Relaxed structures from a DFT study of a vacancy of Si next to a vacancy of Si in Si (Fd-3m)

They can include metastable forms and reference structures, such as a clean host or a free molecule. Learned potentials proposed many of the starting structures, and made any amorphous part.

A periodic cell (Si254, charge -1, net moment 3 μB), relaxed in HSE06:
254
Lattice="-10.8781 10.8781 10.8781 10.8781 -10.8781 10.8781 10.8781 10.8781 -10.8781" pbc="T T T"
Si 8.161 10.883 -8.151
Si 6.798 9.517 -6.797
Si 12.228 9.52 -6.813
Si 13.583 8.144 -5.472
Si 5.437 5.436 -5.43
Si 10.876 5.438 -5.437
Si 8.161 8.16 -5.435
Si 5.44 10.88 -5.437
Si 9.519 4.08 -4.072
Si 14.956 4.09 -4.074
Si 6.799 6.801 -4.074
Si 12.238 6.799 -4.082
Si 9.528 9.518 -4.074
Si 6.805 12.244 -4.082
Si 5.435 2.724 -2.714
Si 10.884 2.725 -2.712
Si 16.322 2.731 -2.717
Si 8.164 5.446 -2.712
Si 13.604 5.461 -2.71
Si 5.438 8.163 -2.716
Si 10.899 8.166 -2.71
Si 8.17 10.884 -2.718
Si 5.439 13.6 -2.722
Si 2.718 16.31 -2.712
Si 4.066 1.371 -1.356
Si 9.523 1.359 -1.357
Si 14.964 1.365 -1.359
Si 6.798 4.085 -1.357
Si 12.245 4.091 -1.356
Si 4.071 6.8 -1.363
Si 9.53 6.807 -1.356
Si 6.804 9.525 -1.359
Si 4.078 12.234 -1.362
Si 1.357 14.952 -1.356
Si 16.318 0.002 0.006
Si 21.748 0.006 -0.001
Si 2.692 2.745 -0.004
Si 8.161 2.722 -0.001
Si 13.607 2.729 0.001
Si 5.435 5.446 0
Si 10.891 5.452 0.007
Si 2.708 8.16 -0.001
Si 8.168 8.168 0.001
Si 5.44 10.88 0.006
Si 2.715 13.588 0.002
Si 0 16.318 0.002
Si 5.445 16.309 -0.001
Si 14.953 -1.363 1.362
Si 20.387 -1.358 1.356
Si 1.342 1.377 1.358
Si 6.799 1.361 1.355
Si 12.247 1.362 1.354
Si 17.677 1.368 1.365
Si 4.069 4.088 1.356
Si 9.524 4.085 1.356
Si 14.956 4.1 1.363
Si 1.337 6.81 1.361
Si 6.801 6.809 1.354
Si 12.255 6.816 1.369
Si 4.075 9.515 1.362
Si 9.539 9.517 1.363
Si 1.35 12.231 1.362
Si 6.807 12.239 1.365
Si 4.081 14.948 1.356
Si -1.359 14.959 1.365
Si 1.36 17.678 1.359
Si 2.711 0.007 2.709
Si 8.162 -0.005 2.71
Si 13.594 0 2.726
Si -0.022 2.746 2.715
Si 5.434 2.723 2.71
Si 10.888 2.723 2.711
Si 16.316 2.733 2.72
Si 2.706 5.444 2.718
Si 8.161 5.449 2.711
Si 13.598 5.452 2.736
Si -0.035 8.171 2.706
Si 5.438 8.156 2.726
Si 10.89 8.159 2.736
Si 2.713 10.874 2.723
Si 8.172 10.877 2.72
Si -0.009 13.59 2.726
Si 5.443 13.6 2.727
Si -2.727 16.308 2.726
Si 2.718 16.307 2.712
Si -0.011 19.035 2.712
Si 9.518 -4.084 4.084
Si 6.799 -1.362 4.069
Si 12.227 -1.363 4.087
Si -1.353 1.367 4.089
Si 4.077 1.36 4.069
Si 9.528 1.359 4.061
Si 14.96 1.364 4.079
Si 1.355 4.08 4.084
Si 6.798 4.09 4.06
Si 12.24 4.082 4.08
Si -1.383 6.809 4.074
Si 4.076 6.789 4.087
Si 9.52 6.802 4.08
Si 1.343 9.513 4.077
Si 6.803 9.521 4.079
Si -1.371 12.234 4.091
Si 4.077 12.237 4.081
Si -4.083 14.947 4.091
Si 1.356 14.953 4.08
Si -1.365 17.674 4.08
Si 4.08 17.667 4.065
Si 8.15 -2.717 5.442
Si 13.588 -2.728 5.441
Si 5.438 -0.001 5.425
Si -2.718 2.736 5.434
Si 2.722 2.712 5.442
Si 8.175 2.737 5.399
Si 13.597 2.72 5.441
Si -0.011 5.443 5.434
Si 10.88 5.441 5.441
Si 2.71 8.149 5.441
Si -2.754 8.173 5.414
Si 8.159 8.158 5.441
Si -5.437 10.881 5.448
Si -0.003 10.876 5.448
Si 5.44 10.879 5.441
Si 2.721 13.601 5.444
Si 5.44 -5.421 5.452
Si 0.018 0.002 5.452
Si 10.859 0.001 5.451
Si 5.44 5.42 5.451
Si 13.584 8.146 5.461
Si -2.721 13.596 5.454
Si 6.823 1.384 6.742
Si 9.509 -6.781 6.808
Si 12.215 -4.076 6.808
Si 6.781 -4.039 6.827
Si 4.059 -1.38 6.753
Si 14.954 -1.363 6.796
Si 9.479 -1.347 6.82
Si 1.399 1.342 6.827
Si 12.235 1.359 6.798
Si 4.091 4.04 6.821
Si -1.342 4.07 6.808
Si 9.52 4.081 6.791
Si 14.959 4.088 6.793
Si -4.077 6.799 6.796
Si 1.363 6.776 6.808
Si 6.798 6.797 6.798
Si 12.232 6.793 6.817
Si -6.801 9.517 6.802
Si -1.373 9.508 6.791
Si 4.076 9.515 6.796
Si 9.527 9.52 6.793
Si -4.083 12.235 6.812
Si 1.361 12.238 6.804
Si 6.804 12.244 6.797
Si 10.872 -8.15 8.156
Si 8.141 -5.409 8.17
Si 13.584 -5.439 8.154
Si 5.406 -2.655 8.183
Si 10.841 -2.708 8.171
Si 2.784 -0.032 8.183
Si 8.095 0.033 8.169
Si 13.591 -0.005 8.159
Si 0.029 2.702 8.17
Si 5.471 2.656 8.169
Si 10.874 2.719 8.155
Si -2.711 5.433 8.156
Si 2.731 5.402 8.171
Si 8.158 5.436 8.155
Si -0.001 8.146 8.154
Si -5.438 8.156 8.161
Si 5.434 8.152 8.159
Si 10.871 8.158 8.166
Si -8.161 10.88 8.161
Si -2.715 10.874 8.164
Si 2.723 10.878 8.162
Si 8.16 10.879 8.156
Si 9.51 -9.508 9.519
Si 6.785 -6.773 9.531
Si 12.192 -6.758 9.523
Si 4.06 -4.033 9.545
Si 9.397 -3.969 9.547
Si 1.405 -1.379 9.545
Si 12.222 -1.356 9.521
Si 6.496 -1.042 9.546
Si 4.396 1.057 9.546
Si -1.334 1.347 9.531
Si 9.506 1.365 9.508
Si 1.47 3.959 9.547
Si -4.069 4.072 9.519
Si 6.804 4.067 9.508
Si -6.795 6.795 9.521
Si -1.32 6.754 9.523
Si 4.082 6.783 9.521
Si 9.512 6.797 9.522
Si -9.523 9.522 9.521
Si -4.069 9.505 9.522
Si 1.361 9.51 9.515
Si 6.795 9.518 9.516
Si 8.15 -8.142 10.879
Si 5.427 -5.398 10.886
Si 10.806 -5.373 10.874
Si 7.952 -2.534 10.868
Si 0.041 -0.012 10.886
Si 10.856 0.004 10.878
Si 2.905 2.513 10.868
Si -2.703 2.711 10.879
Si 8.161 2.723 10.877
Si 0.065 5.367 10.874
Si 5.443 5.417 10.878
Si -2.695 8.131 10.874
Si 2.72 8.148 10.878
Si -8.158 8.159 10.876
Si 8.148 8.155 10.88
Si -5.439 10.879 10.874
Si 0.007 10.875 10.878
Si 2.764 -2.674 10.964
Si 9.477 -6.754 12.243
Si 9.467 -1.337 12.229
Si -1.315 4.039 12.243
Si 4.102 4.028 12.229
Si -4.063 6.781 12.236
Si 1.371 6.777 12.239
Si 6.792 6.789 12.24
Si -6.799 9.519 12.234
Si -1.352 9.508 12.234
Si 6.669 -3.944 12.263
Si 1.495 1.231 12.263
Si 6.826 1.387 12.252
Si 5.199 -2.531 13.513
Si 2.907 -0.239 13.513
Si 8.094 -5.36 13.568
Si 8.13 0.003 13.615
Si 0.078 2.655 13.568
Si 5.441 2.691 13.615
Si -2.694 5.417 13.593
Si 2.731 5.405 13.584
Si 0.004 8.146 13.597
Si -5.432 8.15 13.588
Si 5.434 8.152 13.602
Si 6.795 -6.769 14.949
Si 4.076 -4.031 14.942
Si 1.407 -1.363 14.942
Si 6.724 -1.372 14.918
Si 4.066 1.285 14.918
Si -1.33 1.356 14.949
Si -4.072 4.087 14.967
Si 1.369 4.056 14.952
Si 4.074 6.782 14.955
Si 5.428 -5.415 16.304
Si 0.024 -0.011 16.304
Si -2.704 2.721 16.312
Si 2.734 2.685 16.292
Si 0.003 5.429 16.312
Si 1.36 1.362 17.674
Si 4.069 4.066 17.67

A periodic cell (Si254, charge -1, net moment 1 μB), relaxed in HSE06:
254
Lattice="-10.8781 10.8781 10.8781 10.8781 -10.8781 10.8781 10.8781 10.8781 -10.8781" pbc="T T T"
Si 9.521 9.516 -9.514
Si 10.877 8.15 -8.15
Si 6.801 9.511 -6.801
Si 9.513 12.24 -6.799
Si 10.882 5.442 -5.43
Si 8.162 8.146 -5.44
Si 10.871 10.877 -5.434
Si 6.795 6.755 -4.119
Si 12.241 6.808 -4.059
Si 9.525 9.509 -4.068
Si 6.797 12.239 -4.084
Si 14.952 4.118 -4.045
Si 10.882 2.734 -2.722
Si 16.316 2.735 -2.712
Si 8.161 5.433 -2.728
Si 13.623 5.507 -2.667
Si 5.443 8.132 -2.744
Si 10.902 8.174 -2.688
Si 2.728 10.873 -2.722
Si 8.155 10.875 -2.723
Si 5.439 13.604 -2.725
Si 2.728 16.327 -2.722
Si 9.52 1.365 -1.366
Si 14.951 1.367 -1.361
Si 6.798 4.073 -1.369
Si 12.246 4.106 -1.357
Si 4.081 6.784 -1.374
Si 9.522 6.8 -1.363
Si 1.369 9.517 -1.359
Si 6.796 9.506 -1.371
Si 4.084 12.24 -1.362
Si 9.51 12.232 -1.354
Si 1.378 14.967 -1.359
Si 5.433 0.001 -0.001
Si 10.876 0.001 -0.001
Si 16.312 0.002 -0.001
Si 2.712 2.723 -0.003
Si 8.161 2.721 -0.001
Si 13.597 2.732 0.002
Si 5.44 5.432 -0.005
Si 10.891 5.462 0.01
Si 2.729 8.151 -0.005
Si 8.158 8.157 -0.002
Si 0.011 10.876 0.002
Si 5.443 10.88 -0.001
Si 2.728 13.601 0.005
Si 2.713 19.033 0
Si 4.074 -1.362 1.364
Si 9.521 -1.363 1.363
Si 14.953 -1.363 1.362
Si 1.354 1.363 1.362
Si 6.801 1.356 1.361
Si 12.237 1.364 1.357
Si 17.676 1.365 1.354
Si 4.083 4.071 1.359
Si 9.524 4.087 1.358
Si 14.953 4.1 1.361
Si 1.373 6.789 1.36
Si 6.797 6.796 1.357
Si 12.256 6.84 1.364
Si -1.317 9.497 1.381
Si 4.083 9.519 1.359
Si 9.518 9.517 1.362
Si 1.368 12.237 1.362
Si 6.796 12.249 1.372
Si 4.083 14.965 1.369
Si 1.351 17.666 1.362
Si 5.438 -2.717 2.73
Si 10.877 -2.728 2.728
Si 2.713 -0.001 2.726
Si 8.158 -0.005 2.726
Si 13.591 0 2.723
Si 19.033 0 2.717
Si -0.01 2.728 2.718
Si 5.438 2.71 2.724
Si 10.876 2.72 2.721
Si 16.316 2.73 2.71
Si 2.726 5.429 2.722
Si 8.153 5.434 2.721
Si 13.584 5.45 2.724
Si 0.032 8.144 2.734
Si 10.863 8.148 2.731
Si 5.441 8.159 2.72
Si 2.729 10.884 2.727
Si 8.158 10.88 2.721
Si -0.006 13.588 2.716
Si 5.443 13.622 2.746
Si 2.72 16.321 2.732
Si -1.39 12.218 4.04
Si 4.078 -4.068 4.101
Si 9.51 -4.074 4.101
Si 1.362 -1.364 4.096
Si 6.795 -1.356 4.095
Si 12.229 -1.362 4.09
Si 4.077 1.355 4.089
Si 9.518 1.359 4.082
Si 14.963 1.362 4.07
Si 1.357 4.075 4.083
Si 6.796 4.075 4.082
Si 12.237 4.08 4.077
Si -1.362 6.801 4.077
Si 4.08 6.799 4.08
Si 9.505 6.795 4.083
Si 1.374 9.519 4.09
Si 6.797 9.522 4.083
Si 4.081 12.253 4.095
Si 1.354 14.957 4.082
Si -1.369 17.655 4.075
Si 13.598 -2.732 5.435
Si 16.318 -0.003 5.433
Si -2.727 2.727 5.432
Si 2.712 2.712 5.449
Si 8.161 2.719 5.443
Si 13.606 2.722 5.43
Si -0.005 5.439 5.439
Si 5.436 5.438 5.441
Si 10.876 5.441 5.438
Si -2.743 8.17 5.404
Si 2.726 8.156 5.45
Si 8.153 8.158 5.445
Si 13.584 8.155 5.429
Si -0.015 10.879 5.421
Si 5.44 10.883 5.447
Si -2.73 13.58 5.41
Si 5.443 -5.374 5.509
Si 2.733 -2.707 5.473
Si 8.146 -2.707 5.474
Si 5.439 0.005 5.46
Si 10.865 0.001 5.459
Si 2.722 13.62 5.457
Si 9.509 -6.781 6.808
Si 12.232 -4.082 6.8
Si 14.961 -1.369 6.791
Si 4.088 -1.337 6.85
Si 9.495 -1.347 6.839
Si 1.351 1.355 6.815
Si 6.805 1.368 6.812
Si 12.256 1.359 6.789
Si -1.367 4.08 6.798
Si 4.073 4.078 6.8
Si 9.525 4.081 6.797
Si 14.961 4.09 6.789
Si -4.084 6.808 6.783
Si 1.357 6.795 6.803
Si 6.796 6.797 6.804
Si 12.236 6.801 6.798
Si -1.374 9.518 6.781
Si 4.083 9.519 6.808
Si 9.524 9.521 6.791
Si -4.091 12.226 6.776
Si 1.35 12.244 6.791
Si 6.798 12.248 6.806
Si -1.369 14.948 6.781
Si 6.773 -3.969 6.918
Si 13.6 -5.457 8.137
Si 10.917 2.737 8.142
Si -5.44 8.168 8.149
Si -2.722 10.884 8.148
Si -5.44 13.59 8.144
Si 8.148 -5.41 8.177
Si 10.872 -2.716 8.168
Si 2.712 0.005 8.195
Si 8.145 0.035 8.222
Si -0.014 2.717 8.161
Si 5.433 2.716 8.163
Si -2.727 5.447 8.151
Si 2.712 5.429 8.166
Si 8.161 5.435 8.159
Si -0.01 8.161 8.15
Si 5.438 8.154 8.168
Si 10.876 8.158 8.159
Si 2.712 10.882 8.156
Si 8.161 10.879 8.157
Si 5.449 -2.535 8.361
Si 9.52 -9.512 9.513
Si 6.787 -6.775 9.531
Si 12.228 -6.791 9.513
Si 9.488 -4.04 9.538
Si 4.09 1.36 9.519
Si 9.574 1.384 9.495
Si -4.081 4.084 9.518
Si 1.351 4.063 9.524
Si 6.805 4.066 9.51
Si -6.793 6.808 9.516
Si -1.365 6.8 9.517
Si 4.077 6.789 9.524
Si 9.518 6.796 9.519
Si -4.08 9.524 9.513
Si 1.354 9.516 9.516
Si 6.801 9.518 9.522
Si -6.805 12.239 9.511
Si 4.061 -3.966 9.628
Si 1.403 -1.374 9.588
Si 6.772 -1.046 9.822
Si 8.144 2.656 10.844
Si 10.876 -10.877 10.877
Si 8.156 -8.148 10.873
Si 5.435 -5.402 10.89
Si 10.864 -5.421 10.878
Si 8.131 -2.66 10.916
Si -0.001 0 10.879
Si -2.723 2.723 10.881
Si 2.712 2.683 10.874
Si -5.438 5.446 10.881
Si -0.007 5.434 10.879
Si 5.439 5.418 10.873
Si 10.865 5.419 10.877
Si -2.723 8.162 10.878
Si 2.713 8.152 10.88
Si 8.158 8.153 10.884
Si 2.81 -2.568 11.086
Si 6.77 1.057 11.924
Si 9.504 -6.78 12.239
Si 4.088 4.029 12.215
Si 9.494 4.039 12.225
Si -1.353 4.068 12.247
Si -4.077 6.801 12.245
Si 1.362 6.782 12.242
Si 6.795 6.784 12.234
Si 6.746 -4.013 12.263
Si 1.404 1.29 12.253
Si 2.812 -0.209 13.445
Si 5.449 2.517 13.414
Si 5.283 -2.622 13.501
Si 8.13 -0.037 13.538
Si 8.135 -5.404 13.586
Si 0.024 2.687 13.582
Si -2.716 5.44 13.61
Si 2.733 5.406 13.586
Si 8.146 5.404 13.585
Si 5.438 8.148 13.596
Si 4.06 1.251 14.844
Si 6.773 3.961 14.847
Si 6.794 -6.783 14.949
Si 4.075 -4.049 14.927
Si 1.379 -1.364 14.916
Si 6.746 -1.384 14.891
Si 1.363 4.059 14.948
Si 4.078 6.778 14.947
Si -1.356 1.363 14.957
Si -4.083 4.12 15.002
Si 2.745 2.667 16.249
Si 5.429 -5.419 16.297
Si 0.014 -0.01 16.294
Si 5.435 -0.012 16.28
Si -2.717 2.728 16.323
Si 0.004 5.43 16.314
Si 5.443 5.369 16.252
Si 4.074 4.045 17.638
Si 4.075 -1.36 17.657
Si 1.368 1.357 17.65
Si 2.719 -0.001 19.024
Si 0.004 2.722 19.022
Si 1.359 -1.357 20.393

A periodic cell (Si254), relaxed in DD-r2SCAN (8.5% exact exchange):
254
Lattice="-10.8755 10.8755 10.8755 10.8755 -10.8755 10.8755 10.8755 10.8755 -10.8755" pbc="T T T"
Si 9.519 9.513 -9.513
Si 10.872 8.146 -8.147
Si 6.8 9.508 -6.801
Si 12.236 9.509 -6.777
Si 9.511 12.234 -6.801
Si 10.883 5.446 -5.419
Si 8.158 8.14 -5.44
Si 10.863 10.872 -5.436
Si 8.15 13.597 -5.445
Si 6.788 6.743 -4.128
Si 9.514 9.511 -4.066
Si 6.782 12.236 -4.093
Si 4.081 14.956 -4.081
Si 14.948 4.167 -3.994
Si 12.24 6.818 -4.041
Si 5.436 8.121 -2.754
Si 10.882 2.744 -2.716
Si 16.31 2.748 -2.7
Si 8.154 5.428 -2.731
Si 10.884 8.171 -2.682
Si 2.732 10.87 -2.727
Si 8.129 10.871 -2.734
Si 5.436 13.597 -2.721
Si 2.73 16.328 -2.724
Si 13.62 5.578 -2.59
Si 9.517 1.37 -1.369
Si 14.95 1.373 -1.355
Si 6.792 4.067 -1.377
Si 4.078 6.762 -1.394
Si 9.505 6.8 -1.36
Si 1.379 9.511 -1.363
Si 6.779 9.5 -1.376
Si 4.081 12.236 -1.36
Si 9.458 12.253 -1.377
Si 1.385 14.969 -1.359
Si 12.244 4.121 -1.343
Si 5.435 0.003 -0.003
Si 10.871 0.003 -0.003
Si 16.311 0.003 -0.002
Si 2.714 2.715 -0.008
Si 8.16 2.725 -0.004
Si 13.593 2.737 0.005
Si 5.433 5.422 -0.012
Si 10.883 5.475 0.012
Si 2.735 8.139 -0.015
Si 8.135 8.152 -0.004
Si 0.031 10.875 0
Si 5.435 10.876 0
Si 10.798 10.9 -0.025
Si 2.732 13.603 0.006
Si 8.129 13.61 0.005
Si 2.711 19.035 0
Si 4.078 -1.362 1.363
Si 9.519 -1.362 1.363
Si 14.954 -1.363 1.362
Si 1.361 1.353 1.36
Si 6.802 1.357 1.36
Si 12.232 1.366 1.355
Si 17.674 1.367 1.351
Si -1.349 4.08 1.356
Si 4.082 4.062 1.356
Si 9.519 4.094 1.363
Si 14.949 4.103 1.365
Si 1.385 6.781 1.355
Si 6.781 6.789 1.355
Si 12.22 6.856 1.406
Si -1.284 9.491 1.385
Si 4.079 9.516 1.36
Si 9.483 9.516 1.36
Si 1.379 12.239 1.365
Si 6.779 12.252 1.376
Si 4.081 14.969 1.373
Si 1.354 17.667 1.364
Si 5.44 -2.715 2.733
Si 10.873 -2.728 2.73
Si 2.715 -0.009 2.727
Si 8.158 -0.005 2.726
Si 13.587 0 2.717
Si 19.028 0 2.713
Si 0.003 2.715 2.718
Si 5.432 2.702 2.723
Si 10.872 2.721 2.719
Si 16.315 2.73 2.708
Si -2.698 5.444 2.723
Si 2.731 5.422 2.72
Si 8.129 5.422 2.72
Si 13.579 5.451 2.725
Si 0.056 8.138 2.738
Si 10.79 8.127 2.749
Si 5.433 8.156 2.72
Si 2.734 10.891 2.737
Si 8.135 10.88 2.724
Si 0.008 13.592 2.72
Si 2.722 16.325 2.737
Si 5.436 13.63 2.755
Si 12.22 9.47 4.02
Si -1.37 12.221 4.043
Si 4.079 -4.06 4.107
Si 9.507 -4.076 4.104
Si 6.796 -1.355 4.097
Si 12.23 -1.364 4.085
Si 4.074 1.348 4.09
Si 9.518 1.359 4.081
Si 14.957 1.363 4.062
Si 1.363 4.07 4.081
Si 6.784 4.064 4.084
Si 12.228 4.082 4.078
Si -1.335 6.795 4.081
Si 4.078 6.795 4.081
Si 9.46 6.774 4.102
Si 14.947 6.794 4.082
Si 1.385 9.52 4.095
Si 6.781 9.521 4.087
Si 9.505 12.236 4.076
Si 4.078 12.271 4.114
Si 1.36 14.963 4.092
Si -1.368 17.647 4.077
Si 13.597 -2.737 5.426
Si 16.307 -0.004 5.422
Si 2.714 2.709 5.447
Si 8.161 2.718 5.442
Si 13.606 2.724 5.424
Si -5.433 5.439 5.437
Si 0.009 5.432 5.444
Si 5.433 5.435 5.441
Si 10.866 5.439 5.437
Si -2.698 8.153 5.432
Si 13.578 8.151 5.425
Si 0 10.881 5.427
Si 10.883 10.864 5.401
Si -2.727 13.574 5.402
Si 5.441 -5.354 5.527
Si 2.734 -2.702 5.481
Si 8.146 -2.703 5.481
Si 5.44 0.005 5.463
Si 10.87 0.003 5.454
Si 2.731 8.155 5.454
Si 8.129 8.156 5.454
Si 5.433 10.888 5.454
Si 2.725 13.649 5.488
Si 9.506 -6.779 6.806
Si 12.235 -4.091 6.788
Si 14.956 -1.372 6.782
Si 9.506 -1.348 6.835
Si 1.336 1.363 6.804
Si 6.811 1.365 6.811
Si 12.26 1.36 6.782
Si -1.371 4.084 6.792
Si 4.071 4.078 6.798
Si 9.523 4.077 6.798
Si -4.075 6.807 6.789
Si 1.363 6.795 6.805
Si 6.784 6.792 6.812
Si 12.228 6.798 6.794
Si -1.349 9.52 6.796
Si 4.082 9.52 6.814
Si 9.519 9.513 6.782
Si -4.096 12.218 6.755
Si 1.356 12.252 6.8
Si 6.792 12.253 6.809
Si -1.369 14.946 6.779
Si 6.769 -3.95 6.938
Si 4.085 -1.327 6.857
Si 13.601 -5.488 8.102
Si 10.93 2.742 8.134
Si -5.436 8.168 8.146
Si -2.723 10.883 8.138
Si -5.441 13.576 8.128
Si 8.149 -5.401 8.178
Si 10.884 -2.72 8.16
Si 2.696 0.017 8.182
Si 8.169 0.046 8.216
Si -0.027 2.721 8.154
Si 5.442 2.722 8.154
Si -2.725 5.446 8.155
Si 2.713 5.429 8.167
Si 8.161 5.434 8.158
Si 0.003 8.158 8.161
Si 5.432 8.153 8.174
Si 10.872 8.157 8.155
Si 2.714 10.883 8.161
Si 8.16 10.88 8.151
Si 5.452 -2.49 8.393
Si 9.517 -9.507 9.506
Si 6.78 -6.755 9.533
Si 12.232 -6.8 9.5
Si 9.505 -4.042 9.531
Si 4.058 1.393 9.483
Si 9.599 1.389 9.487
Si -4.093 4.094 9.515
Si 1.336 4.072 9.513
Si 6.811 4.065 9.511
Si -6.794 6.814 9.513
Si -1.365 6.802 9.517
Si 4.074 6.786 9.528
Si 9.518 6.795 9.517
Si -4.077 9.525 9.509
Si 1.361 9.516 9.523
Si 6.802 9.516 9.519
Si -6.802 12.231 9.503
Si 1.35 -1.322 9.579
Si 4.062 -3.842 9.745
Si 6.818 -1.025 9.833
Si 8.169 2.66 10.83
Si 10.871 -10.873 10.873
Si 8.153 -8.137 10.869
Si 5.428 -5.378 10.909
Si 10.875 -5.426 10.87
Si 8.164 -2.656 10.913
Si 2.695 2.694 10.859
Si -0.012 5.436 10.88
Si 5.44 5.413 10.871
Si 10.87 5.422 10.873
Si -5.444 5.454 10.88
Si 2.715 8.149 10.885
Si 8.158 8.15 10.881
Si -2.723 8.163 10.876
Si 2.695 -2.402 11.211
Si 6.818 1.043 11.901
Si 1.35 1.296 12.198
Si 4.085 4.019 12.202
Si 9.506 4.041 12.224
Si -1.362 4.067 12.241
Si -4.075 6.801 12.243
Si 1.361 6.778 12.243
Si 6.796 6.779 12.231
Si 6.818 -4.053 12.253
Si 2.696 -0.335 13.278
Si 5.452 2.482 13.366
Si 8.164 -0.037 13.532
Si 5.455 -2.752 13.628
Si 0.008 2.683 13.58
Si -2.718 5.44 13.612
Si 2.734 5.395 13.578
Si 8.145 5.395 13.579
Si 5.44 8.143 13.591
Si 4.062 1.13 14.718
Si 6.769 3.938 14.826
Si 6.8 -6.788 14.945
Si 6.819 -1.377 14.93
Si 1.365 4.042 14.933
Si 4.079 6.768 14.936
Si -4.087 4.128 15.009
Si 2.745 2.59 16.173
Si 5.441 5.349 16.23
Si 5.428 -0.033 16.254
Si -2.722 2.732 16.323
Si 0.007 5.419 16.305
Si 4.073 -1.365 17.649
Si 1.368 1.343 17.63
Si 4.072 3.995 17.585
Si 2.718 -0.005 19.014
Si 0.007 2.717 19.007
Si 1.356 -1.355 20.385
